Relaxed structures: Sc5Sn2Sb

One point defect at a time was put into Sc5Sn2Sb: Sc vacancy (14-fold site); Sb-on-Sc antisite (14-fold site); Sc vacancy (11-fold site). The perfect cell has 32 atoms. Its lattice was held, and the atoms relaxed.

A neutral Sc vacancy (14-fold site) in Sc5Sn2Sb (I4/mcm), 32-atom cell, relaxed in r2SCAN:
{"group": "P4/m", "cell": {"a": 7.651, "c": 12.776}, "sites": [["Sb", "2g", 0, 0, 0.2574], ["Sb", "2h", 0.5, 0.5, 0.2494], ["Sc", "1b", 0, 0, 0.5], ["Sc", "1c", 0.5, 0.5, 0], ["Sc", "1d", 0.5, 0.5, 0.5], ["Sc", "8l", 0.149, 0.3359, 0.1511], ["Sc", "8l", 0.1538, 0.653, 0.3474], ["Sn", "4j", 0.1424, 0.642, 0], ["Sn", "4k", 0.1461, 0.3541, 0.5]]}

A neutral Sc vacancy (14-fold site) in Sc5Sn2Sb (I4/mcm), 32-atom cell, relaxed in PBEsol:
{"group": "P4/m", "cell": {"a": 7.579, "c": 12.562}, "sites": [["Sb", "2g", 0, 0, 0.2557], ["Sb", "2h", 0.5, 0.5, 0.2492], ["Sc", "1b", 0, 0, 0.5], ["Sc", "1c", 0.5, 0.5, 0], ["Sc", "1d", 0.5, 0.5, 0.5], ["Sc", "8l", 0.1509, 0.3382, 0.1529], ["Sc", "8l", 0.1541, 0.6547, 0.3464], ["Sn", "4j", 0.141, 0.6444, 0], ["Sn", "4k", 0.1453, 0.3549, 0.5]]}

A neutral Sb-on-Sc antisite (14-fold site) in Sc5Sn2Sb (I4/mcm), 32-atom cell, relaxed in r2SCAN:
{"group": "P4/m", "cell": {"a": 7.651, "c": 12.776}, "sites": [["Sb", "1a", 0, 0, 0], ["Sb", "2g", 0, 0, 0.2715], ["Sb", "2h", 0.5, 0.5, 0.249], ["Sc", "1b", 0, 0, 0.5], ["Sc", "1c", 0.5, 0.5, 0], ["Sc", "1d", 0.5, 0.5, 0.5], ["Sc", "8l", 0.1429, 0.3255, 0.1527], ["Sc", "8l", 0.1555, 0.6518, 0.3477], ["Sn", "4j", 0.151, 0.6223, 0], ["Sn", "4k", 0.1455, 0.3536, 0.5]]}

A neutral Sb-on-Sc antisite (14-fold site) in Sc5Sn2Sb (I4/mcm), 32-atom cell, relaxed in PBEsol:
{"group": "P4/m", "cell": {"a": 7.579, "c": 12.562}, "sites": [["Sb", "1a", 0, 0, 0], ["Sb", "2g", 0, 0, 0.2704], ["Sb", "2h", 0.5, 0.5, 0.2484], ["Sc", "1b", 0, 0, 0.5], ["Sc", "1c", 0.5, 0.5, 0], ["Sc", "1d", 0.5, 0.5, 0.5], ["Sc", "8l", 0.1445, 0.3263, 0.1534], ["Sc", "8l", 0.1559, 0.6529, 0.3464], ["Sn", "4j", 0.1511, 0.6228, 0], ["Sn", "4k", 0.1444, 0.354, 0.5]]}

A neutral Sc vacancy (11-fold site) in Sc5Sn2Sb (I4/mcm), 32-atom cell, relaxed in r2SCAN:
31
Lattice="0 7.6514 0 7.6514 0 0 0 0 -12.7762" pbc="T T T"
Sc 0.028 0.044 -12.697
Sn 1.131 2.811 -12.683
Sc 3.87 3.854 -12.697
Sn 6.637 4.957 -12.683
Sn 2.609 6.435 -12.555
Sc 2.756 1.227 -10.891
Sc 6.403 2.577 -10.866
Sc 5.052 6.582 -10.891
Sb 7.602 0.068 -9.561
Sb 3.894 3.777 -9.561
Sc 2.608 6.434 -8.563
Sc 4.993 1.167 -8.341
Sc 1.193 2.595 -8.34
Sc 6.421 5.018 -8.34
Sn 1.126 4.952 -6.476
Sn 2.699 1.054 -6.424
Sn 6.534 2.708 -6.369
Sc 3.807 3.8 -6.428
Sn 4.879 6.525 -6.424
Sc 7.626 7.632 -6.428
Sc 1.211 2.639 -4.476
Sc 6.465 5.036 -4.476
Sc 4.961 1.135 -4.419
Sc 2.639 6.465 -4.433
Sb 7.634 0.004 -3.193
Sb 3.83 3.808 -3.193
Sc 6.572 2.746 -1.957
Sc 2.563 1.145 -1.868
Sc 1.218 5.044 -1.925
Sc 4.971 6.389 -1.868
Sn 4.961 1.136 -0.128

A neutral Sc vacancy (11-fold site) in Sc5Sn2Sb (I4/mcm), 32-atom cell, relaxed in PBEsol:
31
Lattice="0 7.5795 0 7.5795 0 0 0 0 -12.5625" pbc="T T T"
Sc 0.023 0.063 -12.499
Sc 3.852 3.813 -12.499
Sn 1.127 2.811 -12.441
Sn 6.601 4.917 -12.441
Sn 2.575 6.365 -12.303
Sc 2.736 1.221 -10.682
Sc 6.319 2.529 -10.679
Sc 5.011 6.526 -10.682
Sb 7.539 0.065 -9.408
Sb 3.855 3.749 -9.408
Sc 2.555 6.345 -8.455
Sc 4.969 1.179 -8.195
Sc 1.183 2.585 -8.235
Sc 6.375 4.972 -8.235
Sn 1.107 4.897 -6.364
Sn 2.672 1.035 -6.335
Sn 6.487 2.697 -6.254
Sc 3.769 3.759 -6.321
Sn 4.825 6.462 -6.335
Sc 7.549 7.559 -6.321
Sc 1.213 2.606 -4.386
Sc 6.396 5.003 -4.386
Sc 2.607 6.397 -4.356
Sc 4.916 1.126 -4.331
Sb 7.556 0.005 -3.138
Sb 3.795 3.766 -3.138
Sc 6.517 2.728 -1.929
Sc 1.215 5.005 -1.908
Sc 2.515 1.134 -1.84
Sc 4.924 6.305 -1.84
Sn 4.898 1.108 -0.146
